Relaxed structures from a DFT study of a vacancy of O next to a vacancy of O in HfO2 (Pca21); on the O site with 4 Hf at a mean 2.18 Å and the O site with 4 Hf at a mean 2.18 Å

They can include metastable forms, forms that only their symmetry keeps from distorting, and reference structures, such as a clean host or a free molecule. Many lattices were held, and may come from another functional. Learned potentials proposed many of the starting structures, and made any amorphous part.

A supercell with the defect (48 Hf and 94 O atoms, charge -1, net moment 1 μB), relaxed in HSE06:
142
Lattice="-5.2461 -10.0602 5.0588 -5.2461 5.0301 -10.1176 5.2461 -5.0301 -10.1176" pbc="T T T"
Hf -0.174 -1.173 -17.711
O -1.404 -4.845 -16.448
O -1.407 0.187 -16.448
O -0.693 -2.181 -15.904
Hf -2.451 -6.196 -15.173
Hf 0.177 -3.867 -15.179
Hf -2.427 -1.179 -15.193
O -3.859 -0.191 -13.993
O -3.841 -5.214 -13.911
O -1.217 -4.837 -13.908
O -1.218 0.188 -13.917
O -4.541 -7.891 -13.361
O -1.919 -7.195 -13.366
O -4.543 -2.863 -13.35
O 0.702 -2.86 -13.376
O -1.932 -2.164 -13.333
Hf -2.814 1.168 -12.669
Hf -2.796 -8.885 -12.64
Hf -5.432 -6.208 -12.634
Hf -0.18 -6.198 -12.633
Hf -2.802 -3.856 -12.627
Hf 2.448 -3.86 -12.644
Hf -0.179 -1.174 -12.643
O -4.031 -10.248 -11.386
O -1.415 -9.871 -11.379
O -4.041 -5.212 -11.372
O 1.213 -5.22 -11.365
O -1.411 -4.844 -11.361
O 3.834 -4.839 -11.382
O -4.03 -0.195 -11.422
O -1.406 0.197 -11.388
O 1.919 -2.86 -10.861
O -3.332 -7.885 -10.836
O -5.955 -7.2 -10.821
O -0.706 -7.202 -10.843
O -3.326 -2.864 -10.819
O -5.944 -2.159 -10.84
O -0.711 -2.173 -10.847
O -3.313 2.158 -10.824
Hf -2.445 -11.238 -10.115
Hf -5.073 -8.89 -10.115
Hf 0.182 -8.859 -10.075
Hf -2.442 -6.216 -10.084
Hf 2.794 -6.196 -10.095
Hf -5.066 -3.844 -10.099
Hf 0.176 -3.844 -10.1
Hf -2.445 -1.174 -10.12
Hf -5.067 1.17 -10.133
O -3.837 -10.249 -8.859
O -1.21 -9.894 -8.851
O 4.033 -4.855 -8.862
O -6.461 -4.847 -8.854
O -3.841 -0.19 -8.872
O -6.459 0.186 -8.877
O -1.216 0.194 -8.861
O -3.832 -5.227 -8.839
O 1.392 -5.222 -8.802
O -1.221 -4.807 -8.798
O 0.744 -2.768 -8.409
O -1.915 -12.24 -8.308
O -4.542 -7.894 -8.305
O 0.715 -7.893 -8.288
O -7.158 -7.199 -8.301
O -1.903 -7.228 -8.328
O 3.34 -7.205 -8.307
O -4.536 -2.874 -8.279
O -7.161 -2.174 -8.315
O -1.917 -2.164 -8.307
O -4.536 2.166 -8.315
Hf -0.174 -11.236 -7.574
Hf -2.789 -8.887 -7.59
Hf 2.43 -8.873 -7.585
Hf -5.415 -6.202 -7.587
Hf -8.045 -3.855 -7.582
Hf -2.746 -3.893 -7.554
Hf -5.42 -1.18 -7.597
Hf -0.182 -1.168 -7.595
Hf -2.797 1.174 -7.593
Hf -0.173 -6.113 -7.485
Hf 2.376 -3.884 -7.536
O -4.035 -10.257 -6.323
O 1.213 -10.251 -6.318
O -1.405 -9.86 -6.312
O -9.276 -5.218 -6.319
O -4.028 -5.214 -6.316
O -6.652 -4.839 -6.326
O -4.022 -0.204 -6.333
O -1.406 0.199 -6.327
O -0.709 -12.228 -5.764
O -3.322 -7.899 -5.792
O 1.919 -7.903 -5.761
O -5.941 -7.187 -5.768
O -8.572 -2.857 -5.776
O 1.91 -2.887 -5.754
O -5.944 -2.166 -5.778
O -0.722 -2.177 -5.803
O -3.325 2.162 -5.782
O -0.675 -7.124 -5.709
O -3.291 -2.898 -5.736
Hf -5.065 -8.883 -5.06
Hf -7.693 -6.207 -5.054
Hf -2.476 -6.184 -5.099
Hf -5.075 -3.852 -5.053
Hf 0.169 -3.888 -5.131
Hf -2.44 -1.177 -5.055
Hf 0.166 -13.92 -5.047
Hf -2.459 -11.247 -5.026
Hf 0.173 -8.879 -5.045
O -1.247 -4.828 -3.883
O -3.83 -10.207 -3.799
O -1.212 -9.867 -3.786
O -9.082 -5.218 -3.795
O -3.858 -5.212 -3.789
O -6.466 -4.835 -3.794
O -3.84 -0.191 -3.795
O -1.21 0.179 -3.801
O -1.923 -12.224 -3.221
O -4.546 -7.879 -3.241
O -7.165 -7.193 -3.241
O -1.922 -7.188 -3.228
O -4.549 -2.85 -3.246
O 0.715 -2.858 -3.195
O -1.922 -2.159 -3.236
Hf -0.193 -6.193 -2.575
Hf -2.792 -8.87 -2.521
Hf -5.417 -6.191 -2.519
Hf -2.809 -3.85 -2.541
Hf -0.172 -1.186 -2.517
O -4.032 -10.258 -1.263
O -1.414 -9.869 -1.257
O -4.03 -5.207 -1.256
O -1.401 -4.835 -1.308
O -3.33 -7.889 -0.706
O -5.947 -7.2 -0.713
O -3.321 -2.857 -0.716
O -0.704 -2.163 -0.702
Hf -2.45 -11.233 0.006
Hf -5.073 -8.89 0.005
Hf -2.444 -6.193 -0.009
O -3.834 -10.248 1.265
O -3.832 -5.231 1.27
O -4.545 -7.896 1.822
